Relaxed structures: Pmmn CrSBr(001) on P63/mmc WSe2(0001)

4 cells of CrSBr(001) on 7 of WSe2(0001), with [110] along [1-100]; the film is strained by +2.7% and −4.0% in the plane and +0.7% along its normal. The learned potential PET-MAD placed the film on the substrate, for up to three pairs of terminations. DFT then relaxed up to 6 Å on each side of the interface, with the rest of the substrate held and the rest of the film rigid, and the same atoms of each slab alone.

The interface (24 Br, 24 Cr, 24 S, 56 Se and 28 W atoms), relaxed in r2SCAN+rVV10:
156
Lattice="0 5.7146 0 -11.5476 -2.8573 0 0 0 61.44" pbc="T T F"
Se -9.892 -1.912 6.576
Se -11.541 0.946 6.576
Se -8.242 0.946 6.576
Se -4.942 0.946 6.576
Se -1.643 0.946 6.576
Se -6.592 3.803 6.576
Se -3.293 3.803 6.576
W -11.544 -0.959 8.24
W -8.245 -0.959 8.24
W -4.945 -0.959 8.24
W -9.894 1.898 8.24
W -6.595 1.898 8.24
W -3.296 1.898 8.24
W -1.646 4.755 8.24
Se -9.894 -1.912 9.9
Se -11.544 0.945 9.9
Se -8.245 0.945 9.9
Se -4.945 0.945 9.9
Se -1.646 0.945 9.9
Se -6.595 3.803 9.9
Se -3.296 3.802 9.9
Se -8.248 -0.952 13.216
Se -4.949 -0.952 13.216
Se -9.898 1.905 13.216
Se -6.599 1.905 13.216
Se -3.299 1.905 13.216
Se 0 1.905 13.216
Se -1.65 4.762 13.216
W -9.898 -1.905 14.882
W -8.248 0.952 14.882
W -4.949 0.952 14.882
W -1.65 0.952 14.882
W -6.599 3.81 14.882
W -3.299 3.81 14.882
W 0 3.81 14.882
Se -8.248 -0.952 16.549
Se -4.949 -0.952 16.549
Se -9.898 1.905 16.549
Se -6.599 1.905 16.549
Se -3.299 1.905 16.549
Se 0 1.905 16.549
Se -1.65 4.762 16.549
Se -9.898 -1.905 19.758
Se -8.248 0.952 19.758
Se -4.949 0.952 19.758
Se -1.65 0.952 19.758
Se -6.599 3.81 19.758
Se -3.299 3.81 19.758
Se 0 3.81 19.758
W -8.248 -0.952 21.424
W -4.949 -0.952 21.424
W -9.898 1.905 21.424
W -6.599 1.905 21.424
W -3.299 1.905 21.424
W 0 1.905 21.424
W -1.65 4.762 21.424
Se -9.898 -1.905 23.09
Se -8.248 0.952 23.09
Se -4.949 0.952 23.09
Se -1.65 0.952 23.09
Se -6.599 3.81 23.09
Se -3.299 3.81 23.09
Se 0 3.81 23.09
Se -8.26 -0.944 26.38
Se -4.954 -0.941 26.394
Se -9.914 1.91 26.383
Se -6.606 1.914 26.386
Se -3.309 1.916 26.399
Se -0.016 1.909 26.391
Se -1.666 4.77 26.397
W -9.905 -1.9 28.05
W -8.261 0.96 28.047
W -6.613 3.823 28.049
W -4.96 0.964 28.06
W -1.663 0.959 28.064
W -3.311 3.818 28.069
W -0.013 3.816 28.055
Se -8.26 -0.941 29.718
Se -4.971 -0.941 29.724
Se -9.908 1.908 29.715
Se -6.618 1.922 29.71
Se -3.313 1.912 29.738
Se -0.002 1.908 29.715
Se -1.656 4.768 29.733
Br -6.473 0.999 33.192
Br -0.705 2.452 33.193
Br -9.355 3.168 33.188
Br -3.58 4.586 33.188
Cr -10.804 -1.482 34.96
Cr -5.027 -0.06 34.961
Cr -7.915 2.086 34.958
Cr -2.142 3.517 34.963
S -9.359 0.302 35.42
S -3.585 1.729 35.421
S -6.471 3.87 35.421
S -0.698 5.302 35.421
S -6.472 1.014 36.564
S -0.698 2.444 36.566
S -9.359 3.158 36.561
S -3.585 4.586 36.566
Cr -7.916 -0.771 37.026
Cr -2.142 0.658 37.026
Cr -10.802 1.373 37.026
Cr -5.029 2.8 37.026
Br -9.359 0.301 38.785
Br -3.585 1.729 38.785
Br -6.472 3.872 38.785
Br -0.698 5.301 38.785
Br -6.472 1.015 41.204
Br -0.698 2.444 41.204
Br -9.359 3.158 41.204
Br -3.585 4.587 41.204
Cr -10.802 -1.485 42.994
Cr -5.029 -0.057 42.994
Cr -7.915 2.086 42.994
Cr -2.142 3.515 42.994
S -9.359 0.301 43.401
S -3.585 1.729 43.401
S -6.472 3.872 43.401
S -0.698 5.301 43.401
S -6.472 1.015 44.618
S -0.698 2.444 44.618
S -9.359 3.158 44.618
S -3.585 4.587 44.618
Cr -7.915 -0.771 45.025
Cr -2.142 0.658 45.025
Cr -10.802 1.372 45.025
Cr -5.029 2.801 45.025
Br -9.359 0.301 46.815
Br -3.585 1.729 46.815
Br -6.472 3.872 46.815
Br -0.698 5.301 46.815
Br -6.472 1.015 49.234
Br -0.698 2.444 49.234
Br -9.359 3.158 49.234
Br -3.585 4.587 49.234
Cr -10.802 -1.485 51.024
Cr -5.029 -0.057 51.024
Cr -7.915 2.086 51.024
Cr -2.142 3.515 51.024
S -9.359 0.301 51.431
S -3.585 1.729 51.431
S -6.472 3.872 51.431
S -0.698 5.301 51.431
S -6.472 1.015 52.648
S -0.698 2.444 52.648
S -9.359 3.158 52.648
S -3.585 4.587 52.648
Cr -7.915 -0.771 53.055
Cr -2.142 0.658 53.055
Cr -10.802 1.372 53.055
Cr -5.029 2.801 53.055
Br -9.359 0.301 54.845
Br -3.585 1.729 54.845
Br -6.472 3.872 54.845
Br -0.698 5.301 54.845

The strained slab of Pmmn CrSBr(001) alone (24 Br, 24 Cr and 24 S atoms), relaxed in r2SCAN+rVV10:
72
Lattice="0 5.7146 0 -11.5476 -2.8573 0 0 0 35.84" pbc="T T F"
Br -6.47 1.016 7.098
Br -0.696 2.445 7.098
Br -9.357 3.159 7.098
Br -3.583 4.587 7.098
Cr -10.801 -1.485 8.863
Cr -5.027 -0.057 8.863
Cr -7.914 2.086 8.863
Cr -2.141 3.515 8.863
S -9.358 0.3 9.328
S -3.585 1.729 9.328
S -6.472 3.872 9.328
S -0.698 5.301 9.328
S -6.471 1.015 10.467
S -0.697 2.443 10.467
S -9.358 3.158 10.467
S -3.584 4.586 10.467
Cr -7.915 -0.771 10.932
Cr -2.141 0.658 10.932
Cr -10.802 1.372 10.932
Cr -5.028 2.801 10.932
Br -9.359 0.301 12.695
Br -3.585 1.73 12.695
Br -6.472 3.873 12.695
Br -0.698 5.301 12.695
Br -6.472 1.015 15.114
Br -0.698 2.444 15.114
Br -9.359 3.158 15.114
Br -3.585 4.587 15.114
Cr -10.802 -1.485 16.904
Cr -5.028 -0.056 16.904
Cr -7.915 2.087 16.904
Cr -2.141 3.515 16.904
S -9.359 0.301 17.312
S -3.585 1.73 17.312
S -6.472 3.873 17.312
S -0.698 5.301 17.312
S -6.472 1.015 18.528
S -0.698 2.444 18.528
S -9.359 3.158 18.528
S -3.585 4.587 18.528
Cr -7.915 -0.771 18.936
Cr -2.141 0.658 18.936
Cr -10.802 1.372 18.936
Cr -5.028 2.801 18.936
Br -9.359 0.301 20.726
Br -3.585 1.73 20.726
Br -6.472 3.873 20.726
Br -0.698 5.301 20.726
Br -6.472 1.015 23.145
Br -0.698 2.444 23.145
Br -9.359 3.158 23.145
Br -3.585 4.587 23.145
Cr -10.802 -1.485 24.935
Cr -5.028 -0.056 24.935
Cr -7.915 2.087 24.935
Cr -2.141 3.515 24.935
S -9.359 0.301 25.342
S -3.585 1.73 25.342
S -6.472 3.873 25.342
S -0.698 5.301 25.342
S -6.472 1.015 26.559
S -0.698 2.444 26.559
S -9.359 3.158 26.559
S -3.585 4.587 26.559
Cr -7.915 -0.771 26.966
Cr -2.141 0.658 26.966
Cr -10.802 1.372 26.966
Cr -5.028 2.801 26.966
Br -9.359 0.301 28.756
Br -3.585 1.73 28.756
Br -6.472 3.873 28.756
Br -0.698 5.301 28.756
